Relaxed surfaces of Nb3N (Pnma)

Miller indices refer to the conventional cell with roughly a = 5.6 Å, b = 8.1 Å, c = 5.5 Å. A slab's termination, or an adsorbate's site, needn't be the most stable one. Unless it was free, the lattice is the bulk crystal's, which may come from another functional.

A (100) slab (8 N and 24 Nb atoms), relaxed in RPBE:
32
Lattice="5.4991 0 0 0 8.067 0 0 0 24.9685" pbc="T T F"
Nb 1.815 0.711 7.616
Nb 1.815 3.323 7.616
Nb 4.656 2.017 8.096
N 5.453 4.064 8.236
N 5.453 8.037 8.236
Nb 0.736 6.05 8.807
Nb 3.643 4.588 9.194
Nb 3.643 7.513 9.194
Nb 0.901 0.581 10.189
Nb 0.901 3.452 10.189
Nb 3.531 2.017 10.661
N 2.786 4.041 11.096
N 2.786 8.059 11.096
Nb 2.031 6.05 11.496
Nb 4.668 4.635 12.003
Nb 4.668 7.466 12.003
Nb 1.919 0.601 12.966
Nb 1.919 3.432 12.966
Nb 4.781 2.017 13.473
N 0.036 0.008 13.873
N 0.036 4.025 13.873
Nb 0.781 6.05 14.307
Nb 3.651 4.615 14.78
Nb 3.651 7.485 14.78
Nb 0.893 0.554 15.774
Nb 0.893 3.479 15.774
Nb 3.486 2.017 16.162
N 2.703 0.03 16.733
N 2.703 4.003 16.733
Nb 1.906 6.05 16.872
Nb 4.565 4.744 17.353
Nb 4.565 7.356 17.353

A (100) slab with H added as an adsorbate (1 H, 8 N and 24 Nb atoms), relaxed in RPBE with the first 21 atoms held:
33
Lattice="5.4991 0 0 0 8.067 0 0 0 24.9685" pbc="T T F"
Nb 1.815 0.711 6.366
Nb 1.815 3.323 6.366
Nb 4.656 2.017 6.846
N 5.453 4.064 6.986
N 5.453 8.037 6.986
Nb 0.736 6.05 7.557
Nb 3.643 4.588 7.944
Nb 3.643 7.513 7.944
Nb 0.901 0.581 8.939
Nb 0.901 3.452 8.939
Nb 3.531 2.017 9.411
N 2.786 4.041 9.846
N 2.786 8.059 9.846
Nb 2.031 6.05 10.246
Nb 4.668 4.635 10.753
Nb 4.668 7.466 10.753
Nb 1.919 0.601 11.716
Nb 1.919 3.432 11.716
Nb 4.781 2.017 12.223
N 0.036 0.008 12.623
N 0.036 4.025 12.623
Nb 0.812 6.031 13.03
Nb 3.622 7.436 13.445
Nb 3.716 4.599 13.643
Nb 0.876 0.486 14.53
Nb 0.893 3.409 14.503
Nb 3.457 1.892 14.922
N 2.719 7.994 15.442
N 2.677 3.864 15.513
Nb 1.908 5.974 15.635
Nb 4.56 7.014 15.936
Nb 4.486 4.424 16.281
H 0.351 5.888 17.017

A (100) slab (8 N and 24 Nb atoms), relaxed in RPBE with the first 21 atoms held:
32
Lattice="5.4991 0 0 0 8.067 0 0 0 24.9685" pbc="T T F"
Nb 1.815 0.711 6.366
Nb 1.815 3.323 6.366
Nb 4.656 2.017 6.846
N 5.453 4.064 6.986
N 5.453 8.037 6.986
Nb 0.736 6.05 7.557
Nb 3.643 4.588 7.944
Nb 3.643 7.513 7.944
Nb 0.901 0.581 8.939
Nb 0.901 3.452 8.939
Nb 3.531 2.017 9.411
N 2.786 4.041 9.846
N 2.786 8.059 9.846
Nb 2.031 6.05 10.246
Nb 4.668 4.635 10.753
Nb 4.668 7.466 10.753
Nb 1.919 0.601 11.716
Nb 1.919 3.432 11.716
Nb 4.781 2.017 12.223
N 0.036 0.008 12.623
N 0.036 4.025 12.623
Nb 0.812 6.034 13.001
Nb 3.619 7.437 13.446
Nb 3.704 4.594 13.631
Nb 0.889 0.473 14.539
Nb 0.872 3.427 14.519
Nb 3.443 1.884 14.943
N 2.679 3.885 15.484
N 2.734 7.974 15.459
Nb 1.925 5.958 15.605
Nb 4.605 6.914 15.866
Nb 4.478 4.372 16.344

A (100) slab with OH added as an adsorbate (1 H, 8 N, 24 Nb and 1 O atoms), relaxed in RPBE with the first 21 atoms held:
34
Lattice="5.4991 0 0 0 8.067 0 0 0 24.9685" pbc="T T F"
Nb 1.815 0.711 6.366
Nb 1.815 3.323 6.366
Nb 4.656 2.017 6.846
N 5.453 4.064 6.986
N 5.453 8.037 6.986
Nb 0.736 6.05 7.557
Nb 3.643 4.588 7.944
Nb 3.643 7.513 7.944
Nb 0.901 0.581 8.939
Nb 0.901 3.452 8.939
Nb 3.531 2.017 9.411
N 2.786 4.041 9.846
N 2.786 8.059 9.846
Nb 2.031 6.05 10.246
Nb 4.668 4.635 10.753
Nb 4.668 7.466 10.753
Nb 1.919 0.601 11.716
Nb 1.919 3.432 11.716
Nb 4.781 2.017 12.223
N 0.036 0.008 12.623
N 0.036 4.025 12.623
Nb 0.798 6.061 13.051
Nb 3.633 4.645 13.478
Nb 3.695 7.492 13.597
Nb 0.909 0.602 14.499
Nb 0.886 3.519 14.514
Nb 3.508 2.095 14.93
N 2.696 0.122 15.497
N 2.706 4.046 15.467
Nb 1.946 6.09 15.695
Nb 4.532 4.901 16.041
Nb 4.513 7.555 16.218
O 0.417 6.182 17.339
H 0.602 6.065 18.283

A (010) slab with H added as an adsorbate (1 H, 8 N and 24 Nb atoms), relaxed in RPBE with the first 18 atoms held:
33
Lattice="5.5691 0 0 0 10.9983 0 0 0 22.847" pbc="T T F"
Nb 5.193 6.475 6.425
Nb 2.408 7.273 6.425
Nb 1.832 4.66 7.605
Nb 4.616 9.088 7.605
Nb 4.613 3.74 7.67
Nb 1.828 10.008 7.67
N 0.022 0.004 7.973
N 2.806 2.746 7.973
N 5.55 5.548 8.25
N 2.765 8.2 8.25
Nb 3.743 0.869 8.53
Nb 0.958 1.881 8.53
Nb 3.659 6.321 8.915
Nb 0.874 7.427 8.915
Nb 3.218 3.452 10.136
Nb 0.433 10.296 10.136
Nb 0.433 4.797 10.211
Nb 3.218 8.951 10.211
Nb 3.637 0.823 11.416
Nb 0.864 1.926 11.437
Nb 3.745 6.367 11.815
Nb 0.957 7.378 11.816
N 5.53 0.059 12.115
N 2.773 2.697 12.102
N 0.02 5.498 12.381
N 2.806 8.245 12.363
Nb 4.614 3.574 12.735
Nb 1.834 4.516 12.658
Nb 4.611 9.248 12.677
Nb 1.83 10.157 12.721
Nb 2.355 1.774 13.938
Nb 5.272 0.923 13.988
H 0.998 1.462 15.345

A (010) slab with H added as an adsorbate (1 H, 8 N and 24 Nb atoms), relaxed in RPBE with the first 18 atoms held:
33
Lattice="5.5691 0 0 0 10.9983 0 0 0 22.847" pbc="T T F"
Nb 5.193 6.475 6.425
Nb 2.408 7.273 6.425
Nb 1.832 4.66 7.605
Nb 4.616 9.088 7.605
Nb 4.613 3.74 7.67
Nb 1.828 10.008 7.67
N 0.022 0.004 7.973
N 2.806 2.746 7.973
N 5.55 5.548 8.25
N 2.765 8.2 8.25
Nb 3.743 0.869 8.53
Nb 0.958 1.881 8.53
Nb 3.659 6.321 8.915
Nb 0.874 7.427 8.915
Nb 3.218 3.452 10.136
Nb 0.433 10.296 10.136
Nb 0.433 4.797 10.211
Nb 3.218 8.951 10.211
Nb 3.651 0.816 11.442
Nb 0.868 1.923 11.417
Nb 3.734 6.368 11.81
Nb 0.95 7.392 11.811
N 5.546 0.042 12.103
N 2.756 2.7 12.101
N 0.018 5.51 12.37
N 2.802 8.251 12.367
Nb 4.601 3.6 12.74
Nb 1.82 4.508 12.677
Nb 4.605 9.239 12.683
Nb 1.821 10.142 12.781
Nb 5.135 1.034 13.904
Nb 2.346 1.777 13.925
H 1.312 0.156 14.539

A (010) slab with OH added as an adsorbate (1 H, 8 N, 24 Nb and 1 O atoms), relaxed in RPBE with the first 18 atoms held:
34
Lattice="5.5691 0 0 0 10.9983 0 0 0 22.847" pbc="T T F"
Nb 5.193 6.475 6.425
Nb 2.408 7.273 6.425
Nb 1.832 4.66 7.605
Nb 4.616 9.088 7.605
Nb 4.613 3.74 7.67
Nb 1.828 10.008 7.67
N 0.022 0.004 7.973
N 2.806 2.746 7.973
N 5.55 5.548 8.25
N 2.765 8.2 8.25
Nb 3.743 0.869 8.53
Nb 0.958 1.881 8.53
Nb 3.659 6.321 8.915
Nb 0.874 7.427 8.915
Nb 3.218 3.452 10.136
Nb 0.433 10.296 10.136
Nb 0.433 4.797 10.211
Nb 3.218 8.951 10.211
Nb 3.637 0.819 11.418
Nb 0.869 1.918 11.469
Nb 3.742 6.361 11.811
Nb 0.956 7.372 11.815
N 5.528 0.06 12.127
N 2.774 2.693 12.097
N 0.025 5.497 12.379
N 2.806 8.244 12.36
Nb 4.614 3.578 12.718
Nb 1.835 4.511 12.671
Nb 4.616 9.237 12.669
Nb 1.834 10.152 12.705
Nb 5.189 0.929 14.002
Nb 2.433 1.799 13.968
O 0.998 1.461 15.562
H 0.749 2.202 16.142

A (010) slab (8 N and 24 Nb atoms), relaxed in RPBE with the first 18 atoms held:
32
Lattice="5.5691 0 0 0 10.9983 0 0 0 22.847" pbc="T T F"
Nb 5.193 6.475 6.425
Nb 2.408 7.273 6.425
Nb 1.832 4.66 7.605
Nb 4.616 9.088 7.605
Nb 4.613 3.74 7.67
Nb 1.828 10.008 7.67
N 0.022 0.004 7.973
N 2.806 2.746 7.973
N 5.55 5.548 8.25
N 2.765 8.2 8.25
Nb 3.743 0.869 8.53
Nb 0.958 1.881 8.53
Nb 3.659 6.321 8.915
Nb 0.874 7.427 8.915
Nb 3.218 3.452 10.136
Nb 0.433 10.296 10.136
Nb 0.433 4.797 10.211
Nb 3.218 8.951 10.211
Nb 3.657 0.823 11.428
Nb 0.874 1.927 11.432
Nb 3.745 6.368 11.818
Nb 0.961 7.38 11.818
N 5.55 0.049 12.095
N 2.766 2.703 12.094
N 0.022 5.503 12.373
N 2.806 8.247 12.372
Nb 4.618 3.584 12.745
Nb 1.83 4.511 12.676
Nb 4.614 9.238 12.675
Nb 1.834 10.165 12.746
Nb 5.175 0.965 13.92
Nb 2.4 1.786 13.921

A (100) slab with CO added as an adsorbate (1 C, 16 N, 48 Nb and 1 O atoms), relaxed in r2SCAN with the first 32 atoms held:
66
Lattice="5.4708 8.014 0 -5.4708 8.014 0 0 0 24.8624" pbc="T T F"
Nb 0.917 3.282 6.36
Nb -4.554 8.739 6.36
Nb 0.917 8.739 6.36
Nb 0.917 11.296 6.36
Nb -1.897 10.018 6.823
Nb 3.574 10.018 6.823
N -2.696 4.031 6.987
N -2.696 7.99 6.987
N 2.775 7.99 6.987
N -2.696 12.045 6.987
Nb -3.465 6.011 7.521
Nb 2.006 6.011 7.521
Nb -0.885 4.56 7.913
Nb -0.885 7.461 7.913
Nb 4.585 7.461 7.913
Nb -0.885 12.574 7.913
Nb 1.844 3.428 8.915
Nb -3.627 8.594 8.915
Nb 1.844 8.594 8.915
Nb 1.844 11.442 8.915
Nb -0.776 2.004 9.37
Nb -0.776 10.018 9.37
N -0.035 4.017 9.805
N -0.035 8.004 9.805
N 5.436 8.004 9.805
N -0.035 12.031 9.805
Nb 0.717 6.011 10.203
Nb 0.717 14.025 10.203
Nb -1.906 4.605 10.703
Nb -1.906 7.416 10.703
Nb 3.565 7.416 10.703
Nb -1.906 12.619 10.703
Nb -4.623 8.615 11.644
Nb 0.827 3.416 11.667
Nb 0.824 8.608 11.664
Nb 0.818 11.422 11.664
Nb -2.036 10.02 12.183
Nb 3.435 10.001 12.164
N -2.772 8.014 12.548
N 2.695 8.013 12.546
N 2.705 12.002 12.544
N 2.696 3.999 12.584
Nb 1.932 6.001 12.937
Nb -3.497 5.992 12.974
Nb -0.896 7.403 13.423
Nb 4.615 7.394 13.383
Nb -0.903 4.538 13.477
Nb -0.934 12.625 13.535
Nb -3.612 8.53 14.433
Nb 1.856 11.42 14.4
Nb 1.864 3.444 14.482
Nb 1.855 8.505 14.458
Nb -0.689 1.894 14.834
Nb -0.704 9.967 14.846
N 0.027 7.992 15.348
N 0.063 11.923 15.347
N -0.003 3.9 15.381
N 0.016 15.966 15.354
Nb 0.755 5.965 15.547
Nb 0.842 13.954 15.688
Nb 3.625 6.863 15.762
Nb -1.835 4.562 16.135
Nb -1.817 7.313 16.134
Nb -1.707 12.391 16.274
C -3.005 6.105 17.199
O 1.869 12.982 17.466

A (100) slab with CO added as an adsorbate (1 C, 16 N, 48 Nb and 1 O atoms), relaxed in r2SCAN with the first 32 atoms held:
66
Lattice="5.4708 8.014 0 -5.4708 8.014 0 0 0 24.8624" pbc="T T F"
Nb 0.917 3.282 6.36
Nb -4.554 8.739 6.36
Nb 0.917 8.739 6.36
Nb 0.917 11.296 6.36
Nb -1.897 10.018 6.823
Nb 3.574 10.018 6.823
N -2.696 4.031 6.987
N -2.696 7.99 6.987
N 2.775 7.99 6.987
N -2.696 12.045 6.987
Nb -3.465 6.011 7.521
Nb 2.006 6.011 7.521
Nb -0.885 4.56 7.913
Nb -0.885 7.461 7.913
Nb 4.585 7.461 7.913
Nb -0.885 12.574 7.913
Nb 1.844 3.428 8.915
Nb -3.627 8.594 8.915
Nb 1.844 8.594 8.915
Nb 1.844 11.442 8.915
Nb -0.776 2.004 9.37
Nb -0.776 10.018 9.37
N -0.035 4.017 9.805
N -0.035 8.004 9.805
N 5.436 8.004 9.805
N -0.035 12.031 9.805
Nb 0.717 6.011 10.203
Nb 0.717 14.025 10.203
Nb -1.906 4.605 10.703
Nb -1.906 7.416 10.703
Nb 3.565 7.416 10.703
Nb -1.906 12.619 10.703
Nb 0.844 3.412 11.647
Nb -4.628 8.607 11.648
Nb 0.806 8.621 11.673
Nb 0.806 11.413 11.672
Nb -2.063 10.016 12.174
Nb 3.451 10.016 12.163
N 2.698 8.032 12.537
N 2.698 12 12.536
N 2.694 4.017 12.595
N -2.777 8 12.595
Nb -3.567 5.99 12.923
Nb 1.904 6.027 12.923
Nb -0.852 4.589 13.396
Nb 4.619 7.429 13.396
Nb -0.925 7.378 13.523
Nb -0.925 12.651 13.523
Nb 1.913 3.47 14.516
Nb -3.557 8.547 14.515
Nb 1.946 8.545 14.454
Nb 1.945 11.485 14.453
Nb -0.555 10.014 14.634
Nb -0.668 2 14.885
N -0.039 3.991 15.375
N 5.433 8.022 15.377
N 0.121 8.068 15.375
N 0.121 11.96 15.376
Nb 0.798 6.045 15.551
Nb 0.798 13.984 15.551
Nb -1.843 5.158 15.724
Nb 3.627 6.856 15.725
C -2.455 10.014 15.908
Nb -1.622 8.063 16.373
Nb -1.622 11.967 16.373
O -2.162 10.013 17.301

A (100) slab (16 N and 48 Nb atoms), relaxed in r2SCAN with the first 32 atoms held:
64
Lattice="5.4708 8.014 0 -5.4708 8.014 0 0 0 24.8624" pbc="T T F"
Nb 0.917 3.282 6.36
Nb -4.554 8.739 6.36
Nb 0.917 8.739 6.36
Nb 0.917 11.296 6.36
Nb -1.897 10.018 6.823
Nb 3.574 10.018 6.823
N -2.696 4.031 6.987
N -2.696 7.99 6.987
N 2.775 7.99 6.987
N -2.696 12.045 6.987
Nb -3.465 6.011 7.521
Nb 2.006 6.011 7.521
Nb -0.885 4.56 7.913
Nb -0.885 7.461 7.913
Nb 4.585 7.461 7.913
Nb -0.885 12.574 7.913
Nb 1.844 3.428 8.915
Nb -3.627 8.594 8.915
Nb 1.844 8.594 8.915
Nb 1.844 11.442 8.915
Nb -0.776 2.004 9.37
Nb -0.776 10.018 9.37
N -0.035 4.017 9.805
N -0.035 8.004 9.805
N 5.436 8.004 9.805
N -0.035 12.031 9.805
Nb 0.717 6.011 10.203
Nb 0.717 14.025 10.203
Nb -1.906 4.605 10.703
Nb -1.906 7.416 10.703
Nb 3.565 7.416 10.703
Nb -1.906 12.619 10.703
Nb 0.856 3.403 11.648
Nb -4.615 8.618 11.648
Nb 0.813 8.616 11.667
Nb 0.813 11.419 11.667
Nb -2.015 10.017 12.207
Nb 3.43 10.017 12.16
N 2.692 8.032 12.544
N 2.692 12.003 12.544
N 2.7 4.009 12.579
N -2.771 8.012 12.579
Nb -3.542 5.993 12.939
Nb 1.929 6.028 12.939
Nb -0.863 4.56 13.389
Nb 4.608 7.462 13.389
Nb -0.941 7.381 13.514
Nb -0.941 12.654 13.515
Nb 1.847 8.559 14.442
Nb 1.847 11.474 14.442
Nb 1.867 3.478 14.48
Nb -3.605 8.543 14.481
Nb -0.686 2.003 14.863
Nb -0.718 10.016 14.895
N -0.001 0.018 15.362
N 0 3.987 15.361
N 0.06 8.044 15.372
N 0.06 11.988 15.372
Nb 0.796 6.023 15.553
Nb 0.797 14.01 15.553
Nb -1.853 5.076 15.776
Nb 3.617 6.942 15.775
Nb -1.737 7.569 16.25
Nb -1.735 12.465 16.252

A (102) slab (32 N and 96 Nb atoms), relaxed in r2SCAN:
128
Lattice="8.014 0 0 0 24.6323 0 0 0 24.5829" pbc="T T F"
N 0.058 0.021 7.599
N 3.949 0.021 7.599
Nb 2.004 0.201 8.199
N 4.021 3.763 8.436
N 8 3.763 8.436
Nb 0.651 8.78 8.358
Nb 3.356 8.78 8.358
Nb 2.004 12.035 8.4
Nb 0.622 20.828 8.389
Nb 3.385 20.828 8.389
Nb 4.598 1.722 8.538
Nb 7.423 1.722 8.538
Nb 2.004 2.991 8.456
Nb 0.562 5.767 8.597
Nb 3.445 5.767 8.597
N 0.022 15.928 8.618
N 3.985 15.928 8.618
Nb 2.004 15.082 8.665
Nb 4.693 13.963 8.823
Nb 7.329 13.963 8.823
Nb 0.57 17.932 8.762
Nb 3.437 17.932 8.762
Nb 4.549 23.299 8.867
Nb 7.472 23.299 8.867
Nb 6.011 4.312 9.023
Nb 6.011 7.348 9.035
Nb 4.494 11.158 9.053
Nb 7.527 11.158 9.053
Nb 6.011 19.537 9.147
Nb 6.011 16.491 9.201
N 0.014 7.42 9.8
N 3.993 7.42 9.8
N 0.009 19.605 9.923
N 3.998 19.605 9.923
Nb 2.004 22.708 10.348
Nb 2.004 7.329 10.626
Nb 2.004 10.39 10.646
Nb 0.578 3.8 10.668
Nb 3.429 3.8 10.668
Nb 2.004 19.566 10.743
Nb 0.599 0.835 10.879
Nb 3.408 0.835 10.879
Nb 0.597 16.056 10.867
Nb 3.41 16.056 10.867
N 0.013 23.4 10.96
N 3.994 23.4 10.96
Nb 4.612 9.038 11.092
Nb 7.409 9.038 11.092
N 0.007 11.084 11.119
N 4 11.084 11.119
Nb 0.619 13.117 11.072
Nb 3.388 13.117 11.072
Nb 4.587 21.332 11.065
Nb 7.435 21.332 11.065
Nb 6.011 2.498 11.284
Nb 4.587 6.149 11.388
Nb 7.434 6.149 11.388
Nb 6.011 24.052 11.36
Nb 6.011 14.779 11.524
Nb 6.011 11.726 11.556
Nb 4.591 18.419 11.557
Nb 7.43 18.419 11.557
N 4.01 2.452 12.192
N 8.011 2.452 12.192
N 0.003 14.724 12.391
N 4.004 14.724 12.391
Nb 2.004 5.45 13.027
Nb 0.584 23.39 13.026
Nb 3.423 23.39 13.026
Nb 2.004 2.397 13.058
Nb 0.58 11.027 13.195
Nb 3.427 11.027 13.195
Nb 2.004 17.757 13.223
Nb 2.004 14.678 13.299
Nb 4.626 4.059 13.511
Nb 7.395 4.059 13.511
N 4.014 6.093 13.463
N 8.007 6.093 13.463
Nb 0.605 8.138 13.491
Nb 3.402 8.138 13.491
Nb 0.58 20.477 13.518
Nb 3.428 20.477 13.518
N 4.02 18.408 13.623
N 8.001 18.408 13.623
Nb 4.604 1.12 13.716
Nb 7.417 1.12 13.716
Nb 4.606 16.341 13.703
Nb 7.415 16.341 13.703
Nb 6.011 22.242 13.84
Nb 6.011 6.786 13.937
Nb 4.585 13.376 13.915
Nb 7.436 13.376 13.915
Nb 6.011 9.848 13.956
Nb 6.011 19.1 14.235
N 4.016 22.204 14.66
N 8.005 22.204 14.66
N 4.021 9.756 14.783
N 8 9.756 14.783
Nb 2.004 0.685 15.382
Nb 2.004 22.272 15.436
Nb 0.487 6.018 15.53
Nb 3.52 6.018 15.53
Nb 2.004 9.828 15.548
Nb 2.004 12.864 15.56
Nb 0.542 18.51 15.715
Nb 3.465 18.51 15.715
Nb 0.685 3.214 15.76
Nb 3.322 3.214 15.76
Nb 4.577 23.877 15.821
Nb 7.444 23.877 15.821
Nb 6.011 2.094 15.918
N 4.029 1.248 15.965
N 7.992 1.248 15.965
Nb 4.569 11.409 15.986
Nb 7.452 11.409 15.986
Nb 0.591 15.455 16.045
Nb 3.416 15.455 16.045
N 0.014 13.414 16.147
N 3.993 13.414 16.147
Nb 6.011 14.186 16.127
Nb 6.011 5.142 16.183
Nb 4.658 8.396 16.225
Nb 7.363 8.396 16.225
Nb 4.629 20.98 16.194
Nb 7.392 20.98 16.194
Nb 6.011 16.976 16.384
N 4.065 17.156 16.984
N 7.956 17.156 16.984

A (102) slab with CO added as an adsorbate (1 C, 32 N, 96 Nb and 1 O atoms), relaxed in r2SCAN with the first 66 atoms held:
130
Lattice="8.014 0 0 0 24.6323 0 0 0 24.5829" pbc="T T F"
N 0.058 0.021 6.349
N 3.949 0.021 6.349
Nb 2.004 0.201 6.949
Nb 0.651 8.78 7.108
Nb 3.356 8.78 7.108
Nb 0.622 20.828 7.139
Nb 3.385 20.828 7.139
Nb 2.004 2.991 7.206
N 4.021 3.763 7.186
N 8 3.763 7.186
Nb 2.004 12.035 7.15
Nb 4.598 1.722 7.288
Nb 7.423 1.722 7.288
Nb 0.562 5.767 7.347
Nb 3.445 5.767 7.347
Nb 2.004 15.082 7.415
N 0.022 15.928 7.368
N 3.985 15.928 7.368
Nb 0.57 17.932 7.512
Nb 3.437 17.932 7.512
Nb 4.693 13.963 7.573
Nb 7.329 13.963 7.573
Nb 4.549 23.299 7.617
Nb 7.472 23.299 7.617
Nb 6.011 4.312 7.773
Nb 6.011 7.348 7.785
Nb 4.494 11.158 7.803
Nb 7.527 11.158 7.803
Nb 6.011 19.537 7.897
Nb 6.011 16.491 7.951
N 0.014 7.42 8.55
N 3.993 7.42 8.55
N 0.009 19.605 8.673
N 3.998 19.605 8.673
Nb 2.004 22.708 9.098
Nb 0.578 3.8 9.418
Nb 3.429 3.8 9.418
Nb 2.004 7.329 9.376
Nb 2.004 10.39 9.396
Nb 2.004 19.566 9.493
Nb 0.599 0.835 9.629
Nb 3.408 0.835 9.629
Nb 0.597 16.056 9.617
Nb 3.41 16.056 9.617
N 0.013 23.4 9.71
N 3.994 23.4 9.71
Nb 4.612 9.038 9.842
Nb 7.409 9.038 9.842
Nb 0.619 13.117 9.822
Nb 3.388 13.117 9.822
Nb 4.587 21.332 9.815
Nb 7.435 21.332 9.815
N 0.007 11.084 9.869
N 4 11.084 9.869
Nb 6.011 2.498 10.034
Nb 4.587 6.149 10.138
Nb 7.434 6.149 10.138
Nb 6.011 24.052 10.11
Nb 6.011 11.726 10.306
Nb 6.011 14.779 10.274
Nb 4.591 18.419 10.307
Nb 7.43 18.419 10.307
N 4.01 2.452 10.942
N 8.011 2.452 10.942
N 0.003 14.724 11.141
N 4.004 14.724 11.141
Nb 2.003 2.39 11.811
Nb 2.003 5.473 11.794
Nb 0.588 23.381 11.774
Nb 3.419 23.381 11.774
Nb 0.581 11.042 11.94
Nb 3.425 11.042 11.94
Nb 2.003 14.681 12.048
Nb 2.003 17.75 11.969
N 4.011 6.107 12.22
N 8.01 6.107 12.22
Nb 3.41 8.15 12.25
Nb 4.635 4.07 12.254
Nb 7.385 4.07 12.254
Nb 0.597 8.15 12.25
Nb 0.58 20.467 12.259
Nb 3.427 20.467 12.259
N 4.019 18.402 12.37
N 8.001 18.402 12.37
Nb 4.602 1.111 12.465
Nb 7.419 1.11 12.465
Nb 4.607 16.34 12.455
Nb 7.414 16.34 12.455
Nb 6.01 22.225 12.576
Nb 6.01 6.797 12.682
Nb 6.01 9.879 12.699
Nb 4.586 13.383 12.666
Nb 7.435 13.383 12.666
Nb 6.01 19.097 12.974
N 4.016 22.18 13.401
N 8.005 22.18 13.401
N 4.022 9.778 13.531
N 7.999 9.778 13.532
Nb 2.003 0.625 14.122
Nb 2.004 22.234 14.184
Nb 0.452 5.977 14.318
Nb 3.555 5.977 14.318
Nb 2.003 9.901 14.276
Nb 2.004 12.875 14.315
Nb 0.681 3.151 14.548
Nb 3.325 3.152 14.549
Nb 0.544 18.511 14.46
Nb 3.463 18.511 14.46
Nb 4.584 23.832 14.574
Nb 7.436 23.832 14.574
N 4.029 1.181 14.711
N 7.991 1.18 14.711
Nb 6.01 2.042 14.673
Nb 4.569 11.432 14.738
Nb 7.452 11.432 14.738
Nb 0.591 15.466 14.797
Nb 3.417 15.466 14.797
Nb 6.01 5.158 14.928
N 0.014 13.43 14.903
N 3.993 13.43 14.903
Nb 6.011 14.207 14.872
Nb 4.627 20.961 14.943
Nb 7.395 20.961 14.943
Nb 4.704 8.441 14.974
Nb 7.316 8.441 14.974
Nb 6.011 16.989 15.139
C 2.003 4.676 15.374
N 4.065 17.165 15.738
N 7.957 17.165 15.738
O 2.002 5.956 15.839

A (102) slab with CO added as an adsorbate (1 C, 32 N, 96 Nb and 1 O atoms), relaxed in r2SCAN with the first 66 atoms held:
130
Lattice="8.014 0 0 0 24.6323 0 0 0 24.5829" pbc="T T F"
N 0.058 0.021 6.349
N 3.949 0.021 6.349
Nb 2.004 0.201 6.949
Nb 0.651 8.78 7.108
Nb 3.356 8.78 7.108
Nb 0.622 20.828 7.139
Nb 3.385 20.828 7.139
Nb 2.004 2.991 7.206
N 4.021 3.763 7.186
N 8 3.763 7.186
Nb 2.004 12.035 7.15
Nb 4.598 1.722 7.288
Nb 7.423 1.722 7.288
Nb 0.562 5.767 7.347
Nb 3.445 5.767 7.347
Nb 2.004 15.082 7.415
N 0.022 15.928 7.368
N 3.985 15.928 7.368
Nb 0.57 17.932 7.512
Nb 3.437 17.932 7.512
Nb 4.693 13.963 7.573
Nb 7.329 13.963 7.573
Nb 4.549 23.299 7.617
Nb 7.472 23.299 7.617
Nb 6.011 4.312 7.773
Nb 6.011 7.348 7.785
Nb 4.494 11.158 7.803
Nb 7.527 11.158 7.803
Nb 6.011 19.537 7.897
Nb 6.011 16.491 7.951
N 0.014 7.42 8.55
N 3.993 7.42 8.55
N 0.009 19.605 8.673
N 3.998 19.605 8.673
Nb 2.004 22.708 9.098
Nb 0.578 3.8 9.418
Nb 3.429 3.8 9.418
Nb 2.004 7.329 9.376
Nb 2.004 10.39 9.396
Nb 2.004 19.566 9.493
Nb 0.599 0.835 9.629
Nb 3.408 0.835 9.629
Nb 0.597 16.056 9.617
Nb 3.41 16.056 9.617
N 0.013 23.4 9.71
N 3.994 23.4 9.71
Nb 4.612 9.038 9.842
Nb 7.409 9.038 9.842
Nb 0.619 13.117 9.822
Nb 3.388 13.117 9.822
Nb 4.587 21.332 9.815
Nb 7.435 21.332 9.815
N 0.007 11.084 9.869
N 4 11.084 9.869
Nb 6.011 2.498 10.034
Nb 4.587 6.149 10.138
Nb 7.434 6.149 10.138
Nb 6.011 24.052 10.11
Nb 6.011 11.726 10.306
Nb 6.011 14.779 10.274
Nb 4.591 18.419 10.307
Nb 7.43 18.419 10.307
N 4.01 2.452 10.942
N 8.011 2.452 10.942
N 0.003 14.724 11.141
N 4.004 14.724 11.141
Nb 2.004 2.408 11.806
Nb 2.004 5.446 11.78
Nb 0.585 23.385 11.796
Nb 3.421 23.385 11.796
Nb 0.58 11.023 11.944
Nb 3.427 11.023 11.944
Nb 2.004 14.671 12.049
Nb 2.003 17.74 11.969
N 4.015 6.091 12.212
N 8.006 6.091 12.212
Nb 0.605 8.135 12.239
Nb 3.402 8.135 12.239
Nb 4.63 4.056 12.261
Nb 7.392 4.056 12.26
Nb 0.574 20.467 12.279
Nb 3.432 20.467 12.279
N 4.021 18.408 12.374
N 8 18.408 12.374
Nb 4.599 1.123 12.455
Nb 7.422 1.123 12.455
Nb 4.606 16.338 12.453
Nb 7.415 16.338 12.453
Nb 6.01 22.237 12.53
Nb 6.011 6.784 12.687
Nb 6.011 9.844 12.706
Nb 4.587 13.368 12.662
Nb 7.435 13.368 12.662
Nb 6.011 19.069 13.082
N 4.022 9.749 13.532
N 8 9.749 13.532
N 4.039 22.195 13.452
N 7.982 22.195 13.452
Nb 2.003 0.691 14.099
Nb 2.003 22.205 14.193
Nb 0.488 6.017 14.278
Nb 3.52 6.018 14.278
Nb 2.004 9.818 14.297
Nb 2.004 12.85 14.31
Nb 0.687 3.215 14.52
Nb 3.319 3.215 14.52
Nb 0.564 18.484 14.455
Nb 3.444 18.483 14.455
Nb 6.01 2.086 14.644
Nb 4.596 23.862 14.635
Nb 7.424 23.862 14.635
N 4.022 1.249 14.682
N 7.998 1.249 14.682
Nb 4.57 11.399 14.737
Nb 7.451 11.399 14.737
Nb 0.595 15.436 14.792
Nb 3.413 15.436 14.792
Nb 6.01 5.136 14.934
N 0.013 13.402 14.895
N 3.994 13.402 14.895
Nb 6.011 14.175 14.875
Nb 4.658 8.392 14.976
Nb 7.364 8.392 14.976
Nb 4.614 20.989 15.02
Nb 7.406 20.989 15.02
Nb 6.011 16.977 15.134
N 4.059 17.138 15.724
N 7.963 17.138 15.724
C 6.01 22.566 15.739
O 6.01 21.49 16.582
